Relaxed point defects in KBaRhH6 (F-43m)

Each is one defect in a periodic cell, named by the atoms that it adds and removes. Nearby atoms may have rearranged, and its site needn't be the most stable one. Unless it was free, the lattice is the bulk crystal's, which may come from another functional.

Ru in place of one Rh atom (Ba6H36K6Rh5Ru, charge +3), loosely relaxed in r2SCAN:
54
Lattice="8.008 4.004 -4.004 4.004 -8.008 -4.004 -4.004 -4.004 -8.008" pbc="T T T"
H 6.13 -8.675 -14.094
K 4.118 -8.577 -12.551
H 6.001 -2.392 -12.296
H 2.216 -6.549 -12.159
Ba 3.963 -4.302 -12.139
K 7.868 -4.371 -11.956
K 3.994 -0.367 -11.938
H 5.858 -6.651 -11.771
H 2.21 -8.598 -10.964
Ru 2.538 -7.061 -10.369
H 2.211 -5.452 -10.28
H 4.223 -7.71 -10.238
H 0.94 -6.965 -10.224
H 3.992 -6.074 -10.166
H 5.764 -4.973 -10.173
H 2.101 -3.979 -10.197
H 0.424 -2.469 -10.201
Rh 5.739 -6.625 -10.116
H -0.492 -6.48 -10.06
H 7.334 -6.462 -10.067
Rh 2.086 -2.365 -10.118
H 3.761 -2.365 -10.044
H 8.233 -2.404 -9.941
H 9.955 -4.051 -9.812
H 2.28 -8.28 -9.371
H 2.415 -6.606 -8.847
H 5.804 -6.452 -8.457
H 2.003 -2.497 -8.432
Ba 0.342 -4.71 -8.335
H 9.827 -2.352 -8.14
K 3.999 -4.438 -8.016
Ba 7.952 -4.449 -8.046
Ba 3.811 -0.661 -7.852
K 7.954 -0.414 -7.926
Ba 4.114 -8.236 -7.559
H 5.916 -2.421 -7.57
H 2.024 -6.468 -7.432
H 5.947 -4.117 -6.053
H 7.631 -2.438 -6.113
Rh 5.994 -2.457 -5.964
H 5.97 -0.779 -5.956
H 9.888 -0.02 -6.025
H 1.815 -4.717 -5.943
H 4.31 -2.422 -5.883
H 1.995 -0.243 -5.924
H 8.217 1.699 -5.914
Rh 1.89 -6.386 -5.819
H 3.563 -6.333 -5.747
Ba 3.739 -4.247 -4.092
K 4.018 -0.414 -3.994
H 6.096 1.711 -3.758
H 1.848 -2.314 -3.625
Rh 1.904 -2.363 -1.951
H 2.048 -0.693 -1.832

Ru in place of one Rh atom (Ba6H36K6Rh5Ru, atomic moments summing to 0.8 μB), loosely relaxed in r2SCAN:
54
Lattice="8.008 4.004 -4.004 4.004 -8.008 -4.004 -4.004 -4.004 -8.008" pbc="T T T"
H 6.002 -8.346 -14.033
K 4.01 -8.011 -12.035
Ba 3.999 -4.021 -12.006
K 7.988 -4.003 -11.999
H 1.958 -10.062 -11.809
H 5.989 -6.011 -11.664
Ru 1.929 -10.009 -10.076
H 0.19 -10.077 -10.04
H 5.998 -7.685 -9.997
H -0.334 -6.022 -10.016
H 4.322 -6.025 -9.992
Rh 5.992 -6.015 -9.996
H 7.66 -6.007 -10.003
H 5.987 -4.346 -10
H 2.006 -3.676 -10.022
H 0.334 -2.009 -10.027
Rh 2.002 -2.005 -10.027
H 3.672 -1.996 -10.025
H 2.231 -8.381 -9.856
H 1.874 -9.978 -8.382
H 2.002 -2.004 -8.358
H -1.998 -6.017 -8.34
H 5.999 -6.015 -8.325
Ba 4.023 -8.017 -7.977
Ba 0.001 -3.996 -8.029
K 3.992 -4.001 -8.017
Ba 7.996 -4.006 -8.012
K 11.978 -4.027 -8.038
Ba 3.986 0.007 -8.002
K 8.032 -0.002 -7.974
H 1.991 -6.01 -7.685
H 6.001 -1.992 -7.681
H -0.389 -1.986 -6.128
H 1.982 -7.674 -6.016
H 0.319 -6.001 -6.011
Rh 1.988 -6.006 -6.017
H 3.656 -6.007 -6.022
H 1.991 -4.335 -6.02
H 6 -3.671 -6.019
H 4.332 -2.005 -6.01
Rh 6.001 -2.003 -6.012
H 7.671 -2.002 -6.014
H 6.002 -0.333 -6.007
H -1.761 -3.62 -5.798
H 1.986 -6.008 -4.347
H 6.001 -2.014 -4.342
Ba 3.98 -4.015 -4.039
K 4.009 -0.009 -4.008
H 2.005 -2.014 -3.671
H 6.004 1.999 -3.688
H 2.005 -3.684 -1.995
H 0.332 -2.02 -1.993
Rh 2.004 -2.016 -2
H 2.011 -0.347 -2.003

Cs in place of one Ba atom (Ba5CsH36K6Rh6, charge +1), loosely relaxed in r2SCAN:
54
Lattice="8.008 4.004 -4.004 4.004 -8.008 -4.004 -4.004 -4.004 -8.008" pbc="T T T"
H 6.036 -8.248 -14.019
K 4.05 -7.86 -12.059
Ba 4.066 -3.943 -11.97
H 6.101 -5.912 -11.761
H 2.051 -10.078 -11.737
H 0.427 -10.228 -10.154
Rh 1.942 -10.285 -10.098
H 1.825 -8.702 -10.08
H 4.429 -5.881 -10.083
Rh 6.09 -5.895 -10.077
H 6.095 -4.228 -10.062
H 2.077 -3.578 -10.077
H 6.031 -7.563 -10.04
H -0.173 -6.062 -9.997
H 7.768 -5.928 -10.037
H 0.366 -1.915 -10.032
Rh 2.036 -1.908 -10.025
H 3.707 -1.88 -10.024
H -1.856 -7.73 -9.909
H 6.035 0.084 -9.654
H 1.795 -10.151 -8.467
H 6.075 -5.885 -8.422
H -1.862 -5.99 -8.252
H 1.997 -1.957 -8.343
Ba 0.201 -4.075 -8.249
Cs 3.979 -7.986 -8.024
K 4.062 -4.032 -8.019
Ba 7.98 -3.912 -8.001
K 0.088 -7.942 -7.914
Ba 3.86 -0.094 -7.82
K 8.085 0.037 -7.768
H 1.957 -5.869 -7.576
H 5.993 -1.916 -7.637
H -2.028 -3.901 -6.6
H 1.915 -4.119 -5.964
H 6.016 -3.618 -5.976
H 4.323 -1.969 -5.955
Rh 5.998 -1.945 -5.963
H 7.657 -1.933 -5.963
H 1.879 -7.459 -5.924
H 0.222 -5.804 -5.944
Rh 1.9 -5.81 -5.92
H 3.56 -5.847 -5.925
H 5.986 -0.278 -5.945
K 3.878 -8.052 -4.29
H 6.009 -1.949 -4.295
H 1.934 -5.847 -4.244
Ba 3.954 -3.884 -4.092
K 3.965 0.108 -4.004
H 6.026 2.102 -3.673
H 2.092 -2.042 -3.581
H 2.118 -0.389 -1.956
H 0.495 -2.059 -1.908
Rh 2.146 -2.047 -1.922

Cs in place of one Ba atom (Ba5CsH36K6Rh6, charge +2, atomic moments summing to 0.7 μB), loosely relaxed in r2SCAN:
54
Lattice="8.008 4.004 -4.004 4.004 -8.008 -4.004 -4.004 -4.004 -8.008" pbc="T T T"
K 7.902 -7.884 -15.901
H 6.035 -8.387 -13.963
K 3.966 -8.076 -12.036
Ba 3.869 -4.101 -11.869
H 1.989 -10.082 -11.784
H 6.199 -5.743 -11.651
H 6.063 -7.439 -10.686
H 6.205 -4.344 -10.223
Rh 1.985 -10.072 -10.1
H 2.003 -8.41 -10.111
H 4.466 -5.896 -10.087
Rh 6.124 -5.942 -10.054
H 0.305 -10.006 -10.026
H 7.78 -6.035 -9.975
H 1.968 -3.718 -9.986
H 3.68 -2.057 -10.003
H 0.338 -2.027 -10.01
Rh 2.01 -2.039 -10.002
H -1.927 -7.56 -9.859
H -0.494 -6.049 -9.939
H 6.073 -5.344 -8.544
H -1.964 -5.879 -8.31
H 2.021 -2.006 -8.34
Cs 4.105 -7.903 -8.106
Ba 4.157 -0.076 -8.116
K 0.334 -8.018 -7.96
K 3.976 -3.964 -7.928
Ba 0.125 -3.949 -7.877
Ba 8.164 -3.883 -7.913
H 2.019 -5.917 -7.581
H 6.079 -2.007 -7.641
H -2.013 -3.741 -6.101
H -0.362 -2.06 -6.093
H 0.337 -5.992 -5.969
H 6.068 -3.636 -6.011
H 4.39 -1.975 -6.008
Rh 6.058 -1.972 -5.982
H 6.065 -0.296 -5.999
H 2.056 -7.574 -5.899
Rh 2.012 -5.915 -5.923
H 3.672 -5.92 -5.941
H 2.015 -4.234 -5.942
H 7.732 -1.952 -5.946
H 8.298 2.061 -5.499
H -1.967 -2.071 -4.437
H 6.009 -1.994 -4.304
H 2.023 -5.886 -4.241
K -0.068 -4.067 -4.136
Ba 4.14 -4.069 -4.09
K 4.073 0.025 -4.075
H 6.03 1.986 -3.673
H 2.084 -2.256 -3.564
H 0.297 -2.201 -2.419
Rh 1.914 -2.052 -1.944

Cs in place of one Ba atom (Ba5CsH36K6Rh6, charge +3), loosely relaxed in r2SCAN:
54
Lattice="8.008 4.004 -4.004 4.004 -8.008 -4.004 -4.004 -4.004 -8.008" pbc="T T T"
H 6.101 -8.399 -14.015
Ba 3.988 -3.963 -12.136
K 3.982 -8.019 -11.953
H 1.948 -10.018 -11.862
H 6.061 -6.127 -11.611
H 7.851 -6.137 -10.464
H 0.251 -10.129 -10.208
Rh 1.932 -10.086 -10.185
H 1.933 -8.43 -10.148
H 6.264 -4.441 -10.085
H 8.038 -2.458 -10.057
H 3.705 -2.134 -10.089
H -0.198 -6.095 -9.954
Rh 6.245 -5.953 -9.975
H 4.67 -5.743 -9.99
H 2.041 -3.73 -10.015
Rh 2.044 -2.065 -10.031
H 0.375 -2.025 -10.01
H 7.879 -6.089 -9.511
H 1.893 -10.09 -8.521
H 6.086 -5.741 -8.353
H 2.064 -2.05 -8.363
K 0.058 -8.17 -8.272
H -1.887 -6.118 -8.265
Ba 4.19 -0.201 -8.303
Ba -0.125 -3.843 -8.174
Cs 4.025 -8.011 -8.024
K 3.983 -3.963 -7.945
H 6.083 -2.037 -7.705
Ba 8.081 -3.98 -7.635
H -1.981 -3.76 -6.185
H -0.414 -2.026 -6.139
H 5.976 -0.327 -6.056
Rh 1.672 -6.007 -5.971
H 1.857 -4.374 -6.049
H 5.998 -3.667 -5.98
H 4.351 -1.984 -6.05
Rh 6.018 -1.991 -6.025
H 7.691 -1.946 -5.985
H 1.813 -7.655 -5.867
H 3.256 -6.025 -5.883
H 0.045 -5.518 -5.948
H 1.773 -5.799 -4.475
H 6.02 -1.982 -4.364
Ba 4.056 -3.952 -4.004
K -0.067 -3.707 -3.935
K 4.09 -0.175 -3.875
H 5.99 1.948 -3.698
H 2.112 -2.072 -3.602
H 2.07 -3.787 -2.002
H 2.095 -0.451 -1.972
H 0.468 -2.057 -1.939
Rh 2.122 -2.105 -1.943
K 0.034 -0.11 -0.13

Ru in place of one Rh atom (Ba13H78K13Rh12Ru, charge -1), relaxed in r2SCAN:
117
Lattice="12.0099 0 -4.0033 4.0033 -12.0099 0 0 4.0033 -12.0099" pbc="T T T"
H 14.006 -8.356 -14.023
H 10.014 -7.666 -14.019
Rh 10.023 -5.999 -14.028
H 11.694 -6.005 -14.023
H 10.015 -4.328 -14.022
H 14.002 -3.655 -14.008
H 12.328 -1.994 -14.013
H 10.008 0.317 -14.021
H 8.33 1.992 -14.019
Rh 10 1.988 -14.025
H 11.667 1.992 -14.025
H 10.021 -6.003 -12.362
H 6.018 -1.994 -12.359
H 1.999 1.991 -12.365
H 10.011 1.999 -12.359
K 4.026 -7.988 -11.994
K 12.017 -8.014 -12.012
Ba 7.954 -7.949 -11.958
Ba 4.066 -4.06 -11.958
K 7.99 -4.028 -11.986
Ba 12.012 -3.995 -12.014
K 4.01 0.001 -12.021
Ba 8.017 -0.009 -12.015
K 12.009 0.024 -12.013
H 6.011 -6.004 -11.75
H 14.008 -5.993 -11.665
H 2 -1.999 -11.671
H 10.019 -1.995 -11.688
H 6.016 1.999 -11.67
H 10.025 -8.354 -10.006
H 6.01 -7.74 -10.012
H 14.016 -7.659 -10.009
H 4.273 -6.004 -10.012
Ru 6.01 -6.003 -10.014
H 7.746 -6.003 -10.015
H 12.333 -5.998 -10.005
Rh 14.004 -5.993 -9.999
H 6.012 -4.267 -10.015
H 14.01 -4.321 -10.006
H 10.022 -3.654 -10.014
Rh 1.989 -1.988 -10.004
H 3.655 -1.991 -10.007
H 8.359 -1.992 -10.014
Rh 10.025 -1.988 -10.017
H 11.695 -1.992 -10.013
H 1.995 -0.317 -10.011
H 10.018 -0.317 -10.011
H 6.02 0.318 -10.008
H 4.358 1.992 -10.005
Rh 6.024 1.989 -10.003
H 7.695 1.995 -10.008
H 10.014 -1.998 -8.351
H 6.007 -6.002 -8.277
H 14.009 -5.997 -8.328
H 1.995 -1.995 -8.333
H 6.017 1.996 -8.332
Ba 4.067 -7.948 -8.07
Ba 7.954 -4.06 -8.068
K 7.987 -7.979 -8.031
Ba 12.008 -8.007 -8.006
K 4.031 -4.021 -8.032
K 11.987 -3.996 -8.007
Ba 4.007 0.001 -8.004
K 8.014 -0.027 -8.003
Ba 12.01 -0.001 -8.007
H 14.006 -10.01 -7.694
H 10.021 -6.009 -7.662
H 6.003 -1.99 -7.66
H 2.012 1.993 -7.665
H 4.349 -10.009 -6.009
Rh 6.016 -10.02 -5.998
H 7.687 -10.013 -6.007
H 12.33 -10.012 -6.017
Rh 14.001 -10.016 -6.023
H 6.014 -8.354 -6.002
H 14.011 -8.35 -6.013
H 10.019 -7.682 -6.002
H 3.661 -5.993 -6
H 8.358 -6.011 -5.997
Rh 10.024 -6.011 -5.996
H 11.695 -6.005 -6.002
H 10.013 -4.345 -6.005
H 6.004 -3.654 -5.997
H 4.33 -1.994 -6
Rh 6.001 -1.988 -5.995
H 7.668 -1.998 -6.005
H 12.335 -2.007 -6.019
H 6.005 -0.318 -5.998
H 2.007 0.319 -6.005
H 10.005 0.322 -6.016
H 14.004 -10.015 -4.357
H 6.01 -10.014 -4.327
H 10.02 -6.007 -4.325
H 6.007 -1.993 -4.324
K 4 -8.003 -4.006
Ba 8.018 -8.007 -4.008
K 12.035 -8.006 -4.011
Ba 4.006 -3.997 -4.014
K 8.016 -4.001 -4.031
Ba 12.012 -3.997 -4.012
K 4.006 -0.004 -3.986
Ba 8.016 -0.003 -4.009
H 10.018 -10.008 -3.69
H 6.015 -5.999 -3.687
H 2.002 -2.008 -3.692
H 10.008 -2.008 -3.687
H 3.657 -10.013 -2.018
H 8.357 -10.004 -2.016
H 6.019 -7.66 -2.012
H 4.353 -6.003 -2.004
Rh 6.02 -5.993 -2.016
H 7.692 -6.001 -2.009
H 6.016 -4.322 -2.009
H 2.003 -3.684 -2.017
Rh 1.996 -2.014 -2.021
H 3.663 -2.004 -2.012
H 1.998 -0.348 -2.019

Ru in place of one Rh atom (Ba13H78K13Rh12Ru, charge +1), loosely relaxed in r2SCAN:
117
Lattice="12.0099 0 -4.0033 4.0033 -12.0099 0 0 4.0033 -12.0099" pbc="T T T"
H 14.006 -8.334 -13.986
H 10.043 -7.678 -14.039
Rh 10.023 -6.004 -14.017
H 11.688 -5.996 -14.012
H 10.024 -4.342 -14.018
H 14.029 -3.689 -13.999
H 12.37 -2.012 -13.998
H 10.036 0.338 -13.988
H 8.358 1.991 -13.994
Rh 10.021 2.004 -13.987
H 11.7 2.037 -13.99
H 10.019 -6.007 -12.346
H 6.005 -2.025 -12.309
H 2.003 2.04 -12.31
H 9.997 1.986 -12.316
Ba 8.14 -8.101 -12.167
K 8.053 -3.953 -12.055
K 12.012 -7.999 -11.994
Ba 3.966 -3.993 -12.038
Ba 12.014 -4.004 -11.997
K 4.008 -0.021 -11.989
Ba 8.011 -0.005 -11.997
K 12.019 -0.027 -12.007
H 14.002 -6.003 -11.658
H 2.021 -2.009 -11.663
H 10.008 -2.005 -11.663
H 6.019 1.983 -11.676
H 5.88 -6.091 -11.632
H 7.599 -6.023 -10.574
H 4.389 -6.094 -10.068
H 10.004 -8.338 -10.004
H 13.984 -7.68 -9.972
Ru 6.083 -6.085 -9.954
H 12.337 -5.995 -9.99
Rh 14.002 -6.007 -9.986
H 6.084 -4.509 -9.95
H 14.003 -4.343 -9.984
H 10.004 -3.674 -9.989
Rh 2.026 -2.019 -9.995
H 3.699 -2.028 -9.994
H 8.335 -2.005 -9.991
Rh 10.009 -2.002 -9.998
H 11.674 -2.006 -10.002
H 2.028 -0.35 -9.99
H 10.008 -0.335 -10.005
H 6.003 0.332 -9.999
H 4.327 2.013 -10.002
Rh 6.004 1.999 -10.006
H 7.668 1.998 -10.003
H 7.292 -6.111 -8.9
H 5.59 -6.047 -8.374
H 14 -6.001 -8.321
H 2.016 -2.015 -8.326
H 10.024 -1.982 -8.326
H 6.022 1.983 -8.339
Ba 12.018 -7.999 -7.989
K 3.965 -3.983 -7.958
K 12.027 -4 -7.988
Ba 4.015 -0.028 -7.994
K 8.002 0.015 -7.996
Ba 12.009 -0.009 -8.004
Ba 3.863 -8.089 -7.863
Ba 8.11 -3.889 -7.883
K 8.15 -8.15 -7.839
H 14.012 -10.009 -7.671
H 2.003 2.009 -7.673
H 10.017 -6.001 -7.645
H 6.01 -2.018 -7.643
H 4.332 -10.028 -5.985
Rh 6.001 -10.016 -5.995
H 7.668 -10.035 -5.974
H 12.346 -10.007 -6.002
Rh 14.014 -10.008 -6.004
H 6.002 -8.344 -5.99
H 14.013 -8.339 -6.002
H 10.04 -7.669 -5.962
H 3.664 -6.005 -5.98
H 8.354 -6.004 -5.978
Rh 10.027 -6.003 -5.973
H 11.693 -6.003 -5.981
H 10.036 -4.332 -5.963
H 6.002 -3.689 -5.984
H 4.338 -2.02 -5.974
Rh 6.004 -2.022 -5.966
H 12.346 -1.998 -5.984
H 5.998 -0.35 -5.966
H 2.001 0.327 -6.003
H 9.997 0.333 -6.015
H 7.676 -2.001 -5.949
H 6.001 -10.02 -4.332
H 14.01 -10.012 -4.333
H 10.026 -6.008 -4.306
H 5.999 -2.022 -4.302
K 11.93 -0.043 -4.069
K 4.011 -8.006 -3.97
Ba 8.002 -7.998 -3.982
K 12.017 -8.008 -3.994
Ba 3.994 -4.022 -3.959
Ba 12.02 -4.013 -3.975
K 3.993 -0.006 -4.021
Ba 8.009 0 -3.998
K 8.013 -4.01 -3.949
H 10.026 -9.999 -3.674
H 6 -6.013 -3.638
H 1.993 -2.018 -3.641
H 10.016 -2.002 -3.643
H 3.675 -10.014 -2.003
H 8.351 -10.013 -2.016
H 6.005 -7.693 -1.978
H 4.331 -6.02 -1.972
Rh 6.001 -6.022 -1.971
H 7.668 -6.01 -1.983
H 5.999 -4.354 -1.97
H 1.993 -3.665 -1.958
Rh 2.001 -2 -1.978
H 3.672 -2.022 -2.008
H 2.005 -0.328 -2.001

Ru in place of one Rh atom (Ba13H78K13Rh12Ru, charge +2, atomic moments summing to 0.5 μB), loosely relaxed in r2SCAN:
117
Lattice="12.0099 0 -4.0033 4.0033 -12.0099 0 0 4.0033 -12.0099" pbc="T T T"
H 13.975 -2.029 -15.653
H 13.981 -8.296 -13.987
H 10.01 -7.671 -13.984
Rh 9.849 -6.015 -14.011
H 10.011 -4.371 -13.965
H 13.983 -3.717 -13.989
H 12.331 -2.026 -13.978
H 10.024 0.375 -13.979
H 8.334 2.025 -13.985
Rh 10.002 2.04 -13.983
H 11.678 2.065 -13.989
H 11.467 -6.01 -13.926
H 5.98 -1.991 -12.321
H 1.988 2.006 -12.298
H 9.999 2.025 -12.313
Ba 3.911 -3.974 -12.057
Ba 8.087 -8.29 -12.026
K 12.037 -8.026 -11.952
K 3.987 -0.073 -11.985
Ba 8.023 0.032 -11.998
K 12.017 0.017 -12.001
Ba 12.063 -3.919 -11.906
K 8.02 -3.712 -11.934
H 5.532 -6.098 -11.652
H 13.988 -5.995 -11.665
H 6.034 1.939 -11.663
H 10.037 -1.951 -11.642
H 7.217 -5.961 -11.281
Ru 6.114 -6.087 -10.112
H 6.103 -4.514 -10.094
H 10.01 -8.36 -9.99
H 13.978 -7.674 -9.973
H 12.316 -5.996 -9.996
Rh 13.987 -6.002 -9.99
H 14 -4.337 -9.979
H 10.01 -3.65 -9.977
H 3.661 -2.06 -9.994
Rh 1.989 -2.043 -9.983
Rh 10.024 -1.973 -9.97
H 11.691 -1.975 -9.968
H 2.001 -0.377 -9.983
H 10.023 -0.31 -9.97
H 6.012 0.31 -9.978
H 4.321 1.958 -9.971
Rh 6.002 1.972 -9.988
H 7.66 1.979 -9.973
H 4.431 -6.122 -9.928
H 8.353 -1.951 -9.948
H 7.676 -6.083 -9.574
H 5.964 -6.118 -8.425
H 13.981 -6.001 -8.327
H 2.009 -2.033 -8.313
H 10.026 -1.977 -8.304
H 6.009 1.97 -8.328
Ba 12.006 -8 -7.978
K 4.015 -4.039 -7.992
K 12.016 -3.997 -7.966
Ba 3.997 -0.046 -8.005
K 8 0.001 -7.991
Ba 12.006 0.022 -7.988
K 8.112 -8.083 -7.89
Ba 3.897 -8.045 -7.876
Ba 8.084 -3.952 -7.906
H 6.014 -2.05 -7.67
H 2.002 2.027 -7.679
H 13.986 -10.008 -7.649
H 10.024 -5.993 -7.642
H 4.338 -10.009 -5.985
Rh 6.007 -9.997 -6.004
H 7.675 -10.011 -6
H 12.308 -10.013 -5.99
Rh 13.977 -10.011 -5.984
H 5.995 -8.323 -6.006
H 13.976 -8.342 -5.988
H 10.024 -7.657 -5.968
H 3.646 -6.007 -5.973
H 8.34 -5.972 -5.997
Rh 10.016 -5.988 -5.974
H 11.678 -5.994 -5.971
H 10.031 -4.32 -5.966
H 6.018 -3.709 -5.983
H 4.339 -2.068 -6.023
Rh 6.005 -2.04 -5.999
H 7.676 -2.015 -5.975
H 12.356 -1.988 -5.982
H 5.99 -0.37 -6.011
H 1.995 0.348 -6.019
H 9.969 0.33 -6.007
H 6.027 -10.006 -4.334
H 13.967 -10.019 -4.31
H 10.011 -5.99 -4.304
H 5.991 -2.028 -4.329
Ba 7.937 -7.892 -4.1
K 3.942 -0.126 -4.149
K 11.875 -0.067 -4.081
K 3.986 -8.017 -3.972
K 11.983 -8.003 -3.992
Ba 3.992 -4.027 -3.974
K 8.007 -3.988 -3.952
Ba 12.004 -4.007 -3.956
Ba 7.992 -0.038 -4.045
H 9.91 -9.998 -3.655
H 5.989 -5.991 -3.649
H 1.987 -2.02 -3.628
H 9.991 -1.986 -3.64
H 8.24 -10.442 -2.144
H 3.638 -10.013 -1.981
H 6.028 -7.685 -1.979
H 4.327 -6.023 -1.989
Rh 5.996 -6.007 -1.981
H 7.665 -5.974 -1.995
H 5.979 -4.343 -1.974
H 1.977 -3.664 -1.966
Rh 2.007 -2.002 -1.97
H 3.682 -2.049 -2.003
H 2.038 -0.324 -1.982
H 8.259 -9.549 -1.784

Sr in place of one K atom (Ba13H78K12Rh13Sr, charge +1), relaxed in r2SCAN:
117
Lattice="12.0099 0 -4.0033 4.0033 -12.0099 0 0 4.0033 -12.0099" pbc="T T T"
H 14.119 -8.252 -14.103
H 10.086 0.421 -14.077
H 8.457 2.052 -14.071
Rh 10.121 2.085 -14.106
H 11.793 2.086 -14.108
H 10.037 -7.68 -14.016
Rh 10.034 -6.007 -14.018
H 11.703 -6.005 -14.024
H 10.034 -4.341 -14.018
H 14.04 -3.67 -14.007
H 12.366 -2.012 -14.005
H 10.089 2.05 -12.443
H 10.046 -5.999 -12.348
H 6.034 -1.97 -12.334
H 1.94 2.096 -12.246
Sr 4.027 -8.005 -12.01
Ba 8.119 -8.008 -12.002
K 12.069 -7.994 -12.012
K 8.015 -4.013 -12.034
Ba 12.035 -4.016 -12.004
Ba 4.026 -3.927 -12.003
K 4.026 0.032 -11.991
Ba 8.048 0.006 -12.026
K 12.037 -0.005 -12.036
H 5.943 -6.098 -11.777
H 2.028 -1.997 -11.679
H 10.018 -2.021 -11.696
H 6.073 1.997 -11.672
H 14.04 -6.012 -11.641
H 5.945 -7.776 -10.104
H 4.268 -6.101 -10.099
Rh 5.941 -6.102 -10.104
H 7.604 -6.069 -10.072
H 5.971 -4.439 -10.071
H 10.076 -8.346 -9.988
H 14.041 -7.683 -9.97
H 12.37 -6.017 -9.978
Rh 14.039 -6.011 -9.972
H 14.028 -4.343 -9.98
H 10.009 -3.69 -10.024
Rh 2.026 -2 -10.007
H 3.695 -1.991 -9.998
H 8.343 -2.024 -10.029
Rh 10.012 -2.022 -10.027
H 11.682 -2.025 -10.025
H 10.013 -0.35 -10.03
H 2.02 -0.332 -10.003
H 6.062 0.325 -10.004
H 4.401 1.997 -10
Rh 6.069 1.992 -10.001
H 7.74 1.987 -9.996
H 5.972 -6.075 -8.44
H 10.008 -2.03 -8.357
H 14.032 -6.008 -8.301
H 2.024 -2.004 -8.341
H 6.062 1.983 -8.333
Ba 12.017 -0.014 -8.088
K 8.026 -8.041 -8.017
Ba 12.058 -8.037 -7.978
K 4.013 -4.027 -8.012
Ba 8.001 -4.043 -8.033
K 12.009 -3.999 -7.997
Ba 4.034 -0.008 -7.999
K 8.041 -0.034 -7.996
Ba 4.024 -8.01 -7.932
H 10.024 -6.033 -7.686
H 6.013 -2.037 -7.672
H 2.025 1.994 -7.674
H 14.094 -10.071 -7.581
H 4.347 -10.02 -6.011
Rh 6.02 -10.019 -6.005
H 7.686 -10.015 -6.001
H 6.025 -8.35 -5.997
H 10.025 -7.697 -6.011
H 3.699 -6 -5.966
H 8.353 -6.026 -6.023
Rh 10.021 -6.027 -6.016
H 11.693 -6.029 -6.015
H 10.014 -4.358 -6.023
H 6.005 -3.7 -6.002
H 4.339 -2.024 -6.001
Rh 6.008 -2.031 -6.003
H 7.678 -2.037 -6.01
H 6.011 -0.361 -6.01
H 2.024 0.321 -6.015
H 12.461 -10.074 -5.95
Rh 14.125 -10.103 -5.917
H 14.094 -8.44 -5.945
H 12.273 -1.913 -5.915
H 10.118 0.233 -5.921
H 6.015 -10.022 -4.336
H 10.016 -6.025 -4.346
H 6.005 -2.025 -4.332
H 14.12 -10.101 -4.244
K 4.04 -8.017 -3.969
Ba 8.015 -8.005 -4.004
K 12.042 -8.032 -3.997
Ba 12.026 -4.083 -4.015
Ba 4 -3.99 -3.976
K 8.029 -4.003 -4.019
K 4 0.008 -3.995
Ba 7.953 -0.01 -4.011
H 10.115 -1.918 -3.769
H 10.023 -10.002 -3.677
H 6.012 -5.979 -3.663
H 1.966 -1.943 -3.573
H 8.365 -10.008 -2
H 6.017 -7.643 -1.995
H 4.349 -5.969 -1.989
Rh 6.021 -5.974 -1.996
H 7.688 -5.986 -2.008
H 6.027 -4.303 -1.998
H 3.788 -10.1 -1.915
H 1.971 -3.572 -1.938
Rh 1.936 -1.908 -1.909
H 3.599 -1.936 -1.944
H 1.936 -0.235 -1.914
